Relaxed surfaces of Se3Bi2 (P63mc)

Miller indices refer to the conventional cell with roughly a = 4.2 Å, c = 19.6 Å. A slab's termination, or an adsorbate's site, needn't be the most stable one. Unless it was free, the lattice is the bulk crystal's, which may come from another functional.

A (0001) slab (4 Bi and 6 Se atoms), relaxed in r2SCAN+rVV10 with the first 4 atoms held:
10
Lattice="4.1387 0 0 -2.0693 3.5842 0 0 0 31.295" pbc="T T F"
Bi 2.069 1.195 12.661
Se 0 0 14.216
Se 0 2.389 17.079
Bi 0 0 18.635
Se 2.069 1.195 7.235
Bi 0 0 8.788
Se 0 2.389 10.726
Se 2.069 1.195 20.568
Bi 0 2.389 22.507
Se 0 0 24.059

A (21-30) slab (32 Bi and 48 Se atoms), relaxed in r2SCAN+rVV10:
80
Lattice="10.9499 0 0 0 19.6975 0 0 0 26.2007" pbc="T T F"
Se 0.738 11.302 7.228
Se 3.113 8.285 7.636
Bi 2.889 12.871 7.709
Se 5.457 14.947 8.066
Bi 5.275 6.75 8.185
Se 7.76 11.347 8.375
Se 7.884 4.741 8.601
Se 10.149 8.313 8.841
Bi 7.975 16.825 8.845
Bi 10.057 12.646 8.85
Se 1.621 14.759 9.185
Se 10.242 18.292 9.197
Bi 1.493 7.015 9.338
Bi 10.381 2.832 9.403
Se 4.023 4.879 9.687
Se 1.711 1.407 9.796
Se 3.882 11.366 9.757
Bi 3.95 16.39 9.824
Bi 6.273 12.949 9.996
Se 6.243 8.309 10.209
Bi 6.371 3.297 10.375
Bi 8.661 6.75 10.485
Se 6.318 18.267 10.473
Se 8.551 14.945 10.715
Se 8.734 1.442 11.072
Se 10.948 4.773 11.234
Se 10.883 11.286 11.158
Bi 0.029 16.961 11.408
Se 2.317 8.409 11.637
Bi 2.295 12.84 11.647
Bi 2.432 2.804 11.944
Se 2.353 18.295 11.947
Se 4.597 14.918 12.024
Bi 4.695 6.854 12.146
Se 4.742 1.409 12.427
Se 6.991 11.332 12.418
Se 6.984 4.815 12.561
Bi 7.078 16.81 12.712
Se 9.39 8.399 12.939
Bi 9.296 12.791 12.95
Bi 9.475 2.943 13.251
Se 9.381 18.248 13.261
Bi 0.744 6.961 13.489
Se 0.837 14.664 13.64
Se 0.83 1.483 13.782
Se 3.079 11.258 13.773
Bi 3.126 16.703 14.054
Se 3.225 5.069 14.177
Se 5.468 8.446 14.254
Bi 5.389 12.653 14.256
Bi 5.526 2.991 14.554
Se 5.504 18.258 14.564
Bi 7.793 7.113 14.793
Se 7.889 1.437 15.043
Se 7.823 14.622 14.967
Se 10.037 11.29 15.129
Se 10.221 5.097 15.485
Se 1.504 8.418 15.727
Bi 10.11 16.599 15.716
Bi 1.45 13.146 15.825
Se 1.578 18.158 15.992
Bi 1.548 3.1 16.204
Se 3.94 1.518 16.444
Bi 3.871 6.541 16.377
Se 6.111 11.256 16.405
Se 3.798 14.728 16.514
Bi 8.39 12.68 16.797
Bi 6.328 16.863 16.862
Se 6.2 4.911 17.016
Se 8.53 8.443 17.004
Bi 8.714 2.797 17.35
Bi 10.796 6.976 17.356
Se 8.623 18.162 17.36
Se 10.887 14.589 17.6
Se 0.062 1.498 17.825
Bi 2.547 16.599 18.016
Se 2.365 5.098 18.135
Bi 4.932 3.023 18.492
Se 4.709 18.133 18.565
Se 7.084 1.453 18.972

A (1 1 -2 12) slab (36 Bi and 54 Se atoms), relaxed in r2SCAN+rVV10 with the first 50 atoms held:
90
Lattice="7.1684 0 0 0 31.6957 0 0 0 30.2214" pbc="T T F"
Bi 0 1.492 12.307
Bi 0 17.34 12.307
Se 5.974 14.752 12.374
Se 1.195 30.6 12.374
Se 5.974 4.316 12.538
Se 1.195 20.164 12.538
Se 3.584 9.731 12.703
Se 3.584 25.578 12.703
Bi 4.779 7.143 12.771
Bi 2.389 22.991 12.771
Bi 3.584 15.719 13.593
Bi 3.584 31.567 13.593
Se 2.389 13.131 13.66
Se 4.779 28.978 13.66
Se 2.389 2.695 13.824
Se 4.779 18.543 13.824
Se 0 8.109 13.989
Se 0 23.957 13.989
Bi 1.195 5.522 14.057
Bi 5.974 21.369 14.057
Se 5.974 11.509 14.946
Bi 0 14.097 14.879
Se 1.195 27.357 14.946
Bi 0 29.945 14.879
Se 5.974 1.074 15.11
Se 1.195 16.922 15.11
Bi 4.779 3.9 15.343
Se 3.584 6.488 15.275
Bi 2.389 19.748 15.343
Se 3.584 22.336 15.275
Se 2.389 9.888 16.232
Bi 3.584 12.476 16.165
Se 4.779 25.736 16.232
Bi 3.584 28.324 16.165
Se 4.779 15.301 16.396
Se 2.389 31.149 16.396
Bi 1.195 2.279 16.629
Se 0 4.867 16.561
Bi 5.974 18.127 16.629
Se 0 20.715 16.561
Se 5.974 8.267 17.518
Bi 0 10.855 17.451
Se 1.195 24.115 17.518
Bi 0 26.703 17.451
Se 1.195 13.679 17.682
Se 5.974 29.527 17.682
Se 3.584 3.246 17.847
Se 3.584 19.093 17.847
Bi 4.779 0.658 17.915
Bi 2.389 16.506 17.915
Se 1.057 5.617 7.329
Se 4.538 3.96 8.48
Bi 3.298 6.377 8.527
Se 2.407 19.699 8.628
Bi 6.914 5.072 9.673
Se 6.05 18.153 9.738
Se 1.178 2.126 9.876
Bi 0.247 20.506 9.884
Se 5.864 7.558 10.059
Bi 3.488 3.02 11.008
Se 2.416 16.458 11.023
Bi 3.613 18.944 10.982
Se 4.746 0.53 11.062
Se 2.274 6.176 11.157
Se 4.819 22.066 11.254
Bi 1.332 8.803 11.681
Bi 5.779 24.566 11.683
Bi 3.463 25.062 18.555
Se 2.355 6.71 18.846
Bi 3.517 9.107 18.912
Se 4.796 12.147 19.08
Se 0.024 17.57 19.061
Se 2.491 27.664 19.055
Se 0.024 1.614 19.169
Bi 1.293 30.836 19.211
Bi 5.997 14.862 19.328
Bi 0.048 7.777 19.913
Se 6.067 26.275 20.129
Se 1.074 10.272 20.205
Se 3.6 0.004 20.353
Se 3.544 15.925 20.399
Bi 5.033 28.783 20.538
Bi 2.275 13.368 20.686
Se 4.692 8.868 21.502
Bi 5.524 11.399 21.678
Se 7.128 14.397 21.739
Bi 1.485 27.455 21.7
Se 0.232 29.863 21.742
Se 3.423 12.612 22.944
Se 3.721 28.216 22.88

A (10-10) slab (12 Bi and 18 Se atoms), relaxed in r2SCAN+rVV10:
30
Lattice="4.1387 0 0 0 19.6975 0 0 0 27.602" pbc="T T F"
Se 0 11.216 7.179
Bi 2.069 12.663 8.177
Se 2.069 8.364 8.3
Bi 0 6.966 9.367
Se 0 14.867 9.663
Se 2.069 11.313 10.597
Se 2.069 4.809 10.913
Bi 2.069 16.548 10.975
Bi 0 12.873 11.742
Se 0 8.37 11.77
Bi 0 3.099 12.195
Se 0 18.146 12.154
Bi 2.069 6.83 12.952
Se 2.069 14.775 13.204
Se 2.069 1.539 13.405
Se 0 11.388 14.197
Se 0 4.926 14.398
Bi 0 16.679 14.65
Se 2.069 8.297 15.448
Bi 2.069 12.948 15.407
Se 2.069 18.219 15.832
Bi 2.069 3.025 15.86
Bi 0 6.699 16.627
Se 0 14.658 16.689
Se 0 1.464 17.005
Se 2.069 5.019 17.939
Bi 2.069 16.814 18.235
Se 0 18.213 19.302
Bi 0 2.815 19.425
Se 2.069 1.367 20.423
